Relaxed surfaces of CuHf2 (I4/mmm)

Miller indices refer to the conventional cell with roughly a = 3.1 Å, c = 11.1 Å. A slab's termination, or an adsorbate's site, needn't be the most stable one. Unless it was free, the lattice is the bulk crystal's, which may come from another functional.

A (103) slab (6 Cu and 12 Hf atoms), relaxed in r2SCAN:
18
Lattice="3.1586 0 0 -1.5793 7.3136 0 0 0 27.185" pbc="T T F"
Hf 0.001 0.928 7.635
Hf 0 5.592 7.558
Cu 1.58 3.25 7.766
Cu 1.58 1.17 9.867
Hf 0 3.544 9.95
Hf 1.58 6.163 10.06
Hf 0 1.466 12.303
Cu 0 6.419 12.365
Hf 1.58 4.092 12.496
Hf 1.579 6.746 14.689
Cu 0 4.419 14.82
Hf 1.579 2.058 14.882
Hf 1.579 4.675 17.125
Hf 0 7.294 17.235
Cu 0 2.355 17.318
Cu -0.001 0.275 19.419
Hf 1.578 2.596 19.55
Hf 0 5.246 19.627

A (110) slab (7 Cu and 14 Hf atoms), relaxed in r2SCAN:
21
Lattice="4.467 0 0 -2.2335 5.5713 0 0 0 28.401" pbc="T T F"
Hf 2.233 1.668 7.575
Hf 0 3.903 7.575
Cu 0 0 7.671
Cu 2.233 0 9.667
Hf 0 1.754 9.723
Hf 2.233 3.817 9.723
Cu 0 0 11.984
Hf 2.233 1.733 11.97
Hf 0 3.838 11.97
Cu 2.233 0 14.2
Hf 0 1.737 14.2
Hf 2.233 3.835 14.2
Cu 0 0 16.417
Hf 2.233 1.733 16.431
Hf 0 3.838 16.431
Cu 2.233 0 18.734
Hf 0 1.754 18.678
Hf 2.233 3.817 18.678
Cu 0 0 20.73
Hf 2.233 1.668 20.826
Hf 0 3.903 20.826

A (213) slab (10 Cu and 20 Hf atoms), relaxed in r2SCAN:
30
Lattice="6.0024 0 0 0.8311 7.0139 0 0 0 26.9674" pbc="T T F"
Hf 1.587 6.159 7.666
Cu 5.181 1.434 7.791
Hf 3.681 3.861 7.801
Cu 5.115 5.926 8.603
Hf 0.796 3.486 8.773
Hf 2.754 1.116 8.955
Hf 5.985 0.7 10.162
Cu 4.344 2.958 10.278
Hf 2.777 5.375 10.279
Hf 5.935 5.009 11.397
Cu 3.491 0.426 11.498
Hf 1.867 2.652 11.52
Hf 5.139 2.221 12.828
Cu 3.555 4.498 12.88
Hf 1.906 6.882 12.897
Cu 2.633 1.881 14.087
Hf 1.048 4.158 14.14
Hf 5.113 6.511 14.071
Hf 4.32 3.727 15.447
Cu 2.696 5.953 15.47
Hf 0.252 1.37 15.571
Hf 3.41 1.004 16.688
Cu 1.843 3.421 16.69
Hf 6.205 5.68 16.805
Hf 3.433 5.263 18.013
Hf 5.391 2.894 18.195
Cu 1.072 0.454 18.364
Hf 2.506 2.519 19.167
Cu 1.006 4.946 19.177
Hf 4.6 0.22 19.302

A (001) slab (6 Cu and 12 Hf atoms), relaxed in r2SCAN:
18
Lattice="3.1586 0 0 0 6.3173 0 0 0 31.714" pbc="T T F"
Cu 0 6.314 7.661
Hf 1.579 1.555 9.277
Hf 1.579 4.761 9.282
Hf 0 3.155 11.309
Hf 0 0.002 11.356
Cu 1.579 1.615 13.083
Cu 1.579 4.701 13.063
Hf 0 3.165 14.823
Hf 0 6.311 14.795
Hf 1.579 1.573 16.891
Hf 1.579 4.744 16.919
Cu 0 3.123 18.631
Cu 0 0.037 18.651
Hf 1.579 1.583 20.405
Hf 1.579 4.736 20.358
Hf 0 3.183 22.437
Hf 0 6.295 22.432
Cu 1.579 4.741 24.053

A (323) slab (24 Cu and 48 Hf atoms), relaxed in r2SCAN:
72
Lattice="8.7141 0 0 0.2545 14.9621 0 0 0 25.2864" pbc="T T F"
Hf 4.314 9.64 7.707
Hf 1.219 9.321 7.756
Cu 7.076 9.467 7.799
Hf 4.656 6.716 8.508
Hf 7.823 6.983 8.462
Hf 7.826 14.384 8.529
Cu 1.902 6.832 8.566
Hf 4.722 14.021 8.592
Cu 1.875 14.243 8.613
Cu 5.59 11.542 9.007
Hf 2.452 4.203 9.247
Hf 2.603 11.623 9.161
Hf 8.263 11.4 9.294
Hf 8.025 3.915 9.383
Cu 5.242 4.163 9.421
Cu 0.085 1.365 9.844
Hf 5.841 1.407 9.957
Hf 2.796 1.208 10.108
Hf 5.98 8.89 10.133
Hf 2.956 8.714 10.209
Cu 8.79 8.771 10.208
Hf 0.749 6.141 10.925
Cu 3.615 6.068 10.861
Hf 0.817 13.634 10.929
Hf 6.421 6.03 10.961
Hf 6.493 13.418 10.997
Cu 3.609 13.611 11.035
Hf 4.129 3.439 11.733
Hf 4.328 10.948 11.718
Hf 1.092 3.252 11.796
Cu 6.913 3.44 11.782
Hf 1.275 10.773 11.794
Cu 7.254 10.816 11.77
Hf 7.617 0.749 12.495
Cu 1.823 0.601 12.57
Hf 4.564 0.56 12.596
Cu 1.739 8.156 12.716
Hf 7.712 8.197 12.691
Hf 4.66 8.007 12.791
Cu 5.363 5.316 13.505
Hf 2.47 5.504 13.491
Hf 2.542 12.945 13.492
Cu 5.276 12.903 13.516
Hf 8.147 5.318 13.554
Hf 8.202 12.77 13.568
Hf 5.855 2.726 14.326
Cu 0.207 10.108 14.252
Hf 6.038 10.3 14.289
Hf 2.813 2.615 14.362
Cu 8.661 2.689 14.426
Hf 2.999 10.084 14.357
Hf 0.606 0.042 15.077
Cu 3.74 14.947 15.079
Hf 0.766 7.548 15.178
Hf 6.55 14.828 15.154
Hf 6.436 7.349 15.33
Cu 3.477 7.391 15.442
Cu 7.034 4.593 15.865
Hf 4.251 4.841 15.903
Hf 1.11 4.553 16.039
Hf 4.268 12.318 15.992
Hf 1.214 12.096 16.125
Cu 6.941 12.177 16.28
Cu 1.66 1.924 16.721
Cu 1.941 9.476 16.673
Hf 7.809 9.697 16.695
Hf 4.453 1.773 16.825
Hf 7.621 2.041 16.779
Hf 4.705 9.335 16.757
Cu 5.455 14.251 17.488
Hf 2.598 14.397 17.53
Hf 8.217 14.078 17.579

A (116) slab (10 Cu and 20 Hf atoms), relaxed in r2SCAN:
30
Lattice="4.467 0 0 0 8.7141 0 0 0 28.0346" pbc="T T F"
Hf 0 4.709 7.581
Cu 0 1.863 7.822
Hf 0 7.792 7.87
Cu 2.233 0.159 8.93
Hf 2.233 2.999 8.924
Hf 2.233 6.038 9.067
Hf 0 1.256 10.368
Hf 0 4.353 10.548
Cu 0 7.143 10.468
Cu 2.233 5.442 11.826
Hf 2.233 8.234 11.778
Hf 2.233 2.59 11.962
Hf 0 6.52 13.224
Cu 0 3.663 13.323
Hf 0 0.854 13.406
Hf 2.233 4.808 14.629
Cu 2.233 1.998 14.712
Hf 2.233 7.855 14.81
Hf 0 3.071 16.073
Cu 0 0.219 16.209
Hf 0 6.141 16.256
Hf 2.233 1.308 17.487
Cu 2.233 7.232 17.567
Hf 2.233 4.405 17.667
Hf 0 8.337 18.968
Hf 0 2.663 19.111
Cu 0 5.502 19.105
Cu 2.233 3.798 20.212
Hf 2.233 6.584 20.165
Hf 2.233 0.953 20.453

A (101) slab (5 Cu and 10 Hf atoms), relaxed in r2SCAN with the first 5 atoms held:
15
Lattice="3.1586 0 0 -1.5793 5.7909 0 0 0 29.1491" pbc="T T F"
Cu 1.579 4.068 12.532
Hf 0 1.965 13.578
Hf 0 5.31 14.526
Cu 1.579 3.207 15.571
Hf 0 1.104 16.617
Hf 0.002 3.764 7.632
Hf 1.581 1.3 8.452
Cu 1.581 4.973 9.458
Hf 0.001 2.834 10.552
Hf 1.58 0.385 11.478
Hf 0 4.424 17.533
Cu 1.58 2.385 18.591
Hf 0.001 0.166 19.632
Hf 0 3.51 20.575
Cu 1.58 1.323 21.459

A (111) slab (20 Cu and 40 Hf atoms), relaxed in r2SCAN:
60
Lattice="4.467 0 0 0 22.7286 0 0 0 25.9497" pbc="T T F"
Cu 0 22.714 7.723
Hf 2.233 1.579 7.947
Hf 0 12.938 8.125
Hf 0 3.805 8.316
Hf 2.233 15.176 8.421
Cu 2.233 5.443 8.753
Cu 0 16.878 8.839
Cu 2.233 21.882 8.929
Hf 0 7.134 8.976
Hf 2.233 18.589 8.987
Hf 2.233 9.336 9.421
Hf 0 20.698 9.531
Cu 0 10.857 9.736
Hf 0 1.226 9.977
Hf 2.233 12.678 10.072
Hf 2.233 3.308 10.399
Hf 0 14.737 10.496
Cu 0 5.055 10.677
Cu 2.233 16.501 10.74
Hf 2.233 6.761 11.098
Hf 0 18.142 11.181
Hf 0 8.773 11.533
Hf 2.233 20.159 11.562
Cu 2.233 10.442 11.837
Cu 0 21.767 12.041
Hf 2.233 0.782 12.111
Hf 0 12.205 12.215
Hf 0 2.86 12.577
Hf 2.233 14.286 12.668
Cu 2.233 4.563 12.911
Cu 0 15.971 13.039
Hf 0 6.248 13.281
Hf 2.233 17.674 13.373
Hf 2.233 8.328 13.735
Hf 0 19.752 13.839
Cu 2.233 21.495 13.908
Cu 0 10.092 14.113
Hf 0 0.375 14.388
Hf 2.233 11.76 14.417
Hf 2.233 2.392 14.768
Hf 0 13.773 14.852
Cu 0 4.033 15.21
Cu 2.233 15.479 15.273
Hf 2.233 5.797 15.453
Hf 0 17.225 15.551
Hf 0 7.856 15.878
Hf 2.233 19.308 15.973
Cu 2.233 9.677 16.214
Hf 2.233 22.564 16.419
Hf 0 11.198 16.529
Hf 0 1.945 16.963
Hf 2.233 13.4 16.973
Cu 0 21.381 17.02
Cu 2.233 3.656 17.111
Cu 0 15.09 17.197
Hf 0 5.357 17.529
Hf 2.233 16.728 17.634
Hf 2.233 7.595 17.824
Hf 0 18.955 18.003
Cu 2.233 20.548 18.227

A (323) slab (12 Cu and 24 Hf atoms), relaxed in r2SCAN:
36
Lattice="7.4821 0 0 -0.1482 8.7129 0 0 0 24.4338" pbc="T T F"
Hf 5.593 1.008 7.731
Hf 5.239 4.139 7.684
Cu 5.381 6.897 7.754
Hf 0.364 7.659 8.434
Hf 0.731 4.524 8.5
Cu 0.57 1.747 8.562
Hf 3.303 2.333 9.126
Cu 3.313 5.226 9.135
Hf 3.419 7.998 9.282
Hf 5.982 5.828 10.106
Hf 6.191 2.808 10.163
Cu 6.029 8.668 10.166
Hf 1.323 0.619 10.897
Cu 1.306 3.447 10.889
Hf 1.38 6.287 10.94
Hf 3.934 4.117 11.707
Hf 4.176 1.065 11.787
Cu 3.981 7 11.768
Hf 6.64 7.58 12.647
Cu 6.835 1.644 12.666
Hf 6.881 4.528 12.727
Hf 1.954 2.358 13.493
Cu 2.028 5.198 13.544
Hf 2.011 8.026 13.537
Hf 4.834 2.816 14.328
Hf 4.625 5.837 14.271
Cu 4.639 8.69 14.267
Hf 7.397 0.646 15.152
Cu 0.021 3.419 15.299
Hf 0.03 6.312 15.308
Hf 2.603 4.121 15.934
Cu 2.763 6.898 15.872
Hf 2.97 0.986 16
Cu 5.435 1.748 16.68
Hf 5.577 4.506 16.75
Hf 5.223 7.637 16.703

A (321) slab (24 Cu and 48 Hf atoms), relaxed in r2SCAN:
72
Lattice="6.0024 0 0 -2.3085 21.2069 0 0 0 25.4802" pbc="T T F"
Cu 0.063 0.061 7.634
Hf 3.624 1.414 7.941
Hf -0.551 12.17 7.949
Hf 0.696 2.594 8.209
Hf 2.59 13.259 8.253
Cu 4.332 3.985 8.633
Cu 0.21 14.667 8.562
Hf 1.962 5.435 8.78
Hf 3.82 16.017 8.781
Hf 5.048 6.669 9.028
Hf 0.903 17.304 9.006
Cu -1.504 18.657 9.313
Cu 2.671 8.016 9.396
Hf 0.299 9.523 9.554
Hf 2.158 20.164 9.603
Hf 3.531 10.715 9.693
Hf 1.644 0.11 9.767
Cu 1.102 12.073 10.066
Cu 5.178 1.693 10.203
Hf 2.678 2.914 10.455
Hf -1.418 13.54 10.465
Hf -0.023 4.265 10.745
Hf 1.807 14.834 10.723
Cu -0.632 16.228 10.943
Cu 3.506 5.536 10.969
Hf 1.066 7.036 11.286
Hf 2.899 17.618 11.256
Hf 4.309 8.259 11.535
Hf 0.153 18.88 11.542
Cu 1.887 9.682 11.73
Cu 3.718 20.212 11.866
Hf -0.594 11.019 12.132
Hf 3.555 0.439 12.163
Hf 0.765 1.68 12.439
Hf 2.627 12.29 12.398
Cu 4.34 3.116 12.655
Cu 0.185 13.712 12.825
Hf 3.76 15.148 13.041
Hf 1.898 4.538 13.082
Hf 5.119 5.809 13.349
Hf 0.97 16.389 13.317
Cu -1.501 17.823 13.614
Cu 2.638 7.146 13.75
Hf 0.216 8.569 13.946
Hf 2.064 19.155 13.938
Hf 3.459 9.792 14.195
Hf -0.683 20.416 14.224
Cu 5.157 0.6 14.537
Cu 1.019 11.292 14.511
Hf 4.548 12.563 14.736
Hf 2.717 1.994 14.757
Hf -0.059 3.288 15.016
Hf 1.847 13.914 15.026
Cu -0.653 15.135 15.277
Cu 3.423 4.755 15.415
Hf 2.881 16.718 15.713
Hf 0.994 6.113 15.787
Hf 4.226 7.305 15.926
Hf 0.058 17.871 15.878
Cu 1.854 8.812 16.084
Cu 3.72 19.378 16.167
Hf -0.523 10.159 16.453
Hf 1.313 20.731 16.474
Hf 0.705 0.811 16.7
Hf 2.563 11.393 16.7
Cu 0.193 12.843 16.847
Cu 4.315 2.161 16.919
Hf 1.935 3.569 17.227
Hf 3.829 14.234 17.271
Hf 5.076 4.658 17.531
Hf 0.901 15.414 17.539
Cu -1.54 16.767 17.846

A (111) slab (10 Cu and 20 Hf atoms), relaxed in r2SCAN with the first 12 atoms held:
30
Lattice="4.467 0 0 -2.2335 11.3643 0 0 0 25.608" pbc="T T F"
Cu 0 5.024 10.785
Hf 2.233 6.728 11.127
Hf 0 8.782 11.538
Cu 2.233 10.486 11.88
Hf 2.233 0.826 12.221
Hf 0 2.88 12.633
Cu 2.233 4.585 12.975
Hf 0 6.289 13.316
Hf 2.233 8.343 13.728
Cu 0 10.047 14.07
Hf 0 0.387 14.411
Hf 2.233 2.441 14.823
Cu 0 0.063 7.779
Hf 2.234 1.648 7.973
Hf 0 3.843 8.379
Cu 2.234 5.454 8.771
Hf 0 7.152 8.991
Cu 0 10.638 9.095
Hf 2.233 9.298 9.48
Hf 0 1.255 10.033
Hf 2.234 3.321 10.458
Cu 0 4.124 15.225
Hf 2.233 5.851 15.498
Hf 0 7.9 15.916
Cu 2.233 9.699 16.241
Hf 0 11.224 16.516
Hf 0 2.055 16.947
Cu 2.233 3.728 17.167
Hf 0 5.411 17.584
Hf 2.233 7.643 17.872

A (314) slab (22 Cu and 44 Hf atoms), relaxed in r2SCAN:
66
Lattice="6.0024 0 0 -2.678 19.6984 0 0 0 25.3426" pbc="T T F"
Cu -2.586 19.59 7.666
Hf 4.533 2.215 8.109
Hf 0.169 12.182 8.111
Hf 2.416 4.541 8.272
Hf -1.888 14.422 8.268
Cu 2.565 16.722 8.623
Cu 0.851 6.79 8.678
Hf 0.895 19.084 8.804
Hf -0.709 9.218 8.865
Hf 1.655 1.748 9.003
Hf 3.348 11.645 9.042
Cu 1.633 14.083 9.11
Cu -0.058 4.193 9.185
Hf 4.419 6.341 9.775
Hf 0.109 16.207 9.777
Hf 2.467 8.66 9.917
Hf -1.901 18.524 9.948
Cu 0.875 10.846 10.297
Cu 5.116 1.023 10.448
Hf 3.607 3.437 10.755
Hf -0.7 13.304 10.765
Hf 3.324 15.626 10.937
Hf 1.658 5.784 10.957
Cu 0.009 8.129 11.287
Cu 1.674 17.998 11.275
Hf 2.696 0.546 11.6
Hf 4.386 10.397 11.584
Hf 0.769 2.923 11.76
Hf 2.457 12.789 11.764
Cu 5.118 5.298 12.175
Cu 0.785 15.181 12.235
Hf -0.782 17.364 12.533
Hf 3.555 7.52 12.564
Hf 1.616 9.841 12.778
Hf 3.275 19.695 12.809
Cu 4.387 2.179 13.108
Cu 0.054 12.063 13.168
Hf 2.714 4.572 13.579
Hf -1.6 14.438 13.582
Hf 2.475 16.815 13.742
Hf 0.785 6.964 13.759
Cu -0.84 9.232 14.055
Cu 0.819 19.061 14.068
Hf 1.847 1.735 14.406
Hf 3.513 11.576 14.386
Hf -0.131 4.057 14.578
Hf 1.565 13.923 14.588
Cu 0.055 16.338 14.894
Cu 4.297 6.515 15.045
Hf 2.704 8.7 15.426
Hf -1.608 18.535 15.395
Hf 5.062 1.154 15.566
Hf 0.753 11.02 15.567
Cu 3.539 3.277 16.233
Cu -0.773 13.167 16.157
Hf 1.823 5.716 16.3
Hf 3.516 15.613 16.339
Hf -0.122 8.142 16.478
Hf 1.598 17.976 16.539
Cu 2.606 0.639 16.72
Cu 4.32 10.571 16.664
Hf 1.056 2.939 17.075
Hf 2.755 12.82 17.07
Hf 5.002 5.179 17.232
Hf 0.639 15.146 17.233
Cu -0.923 17.469 17.677
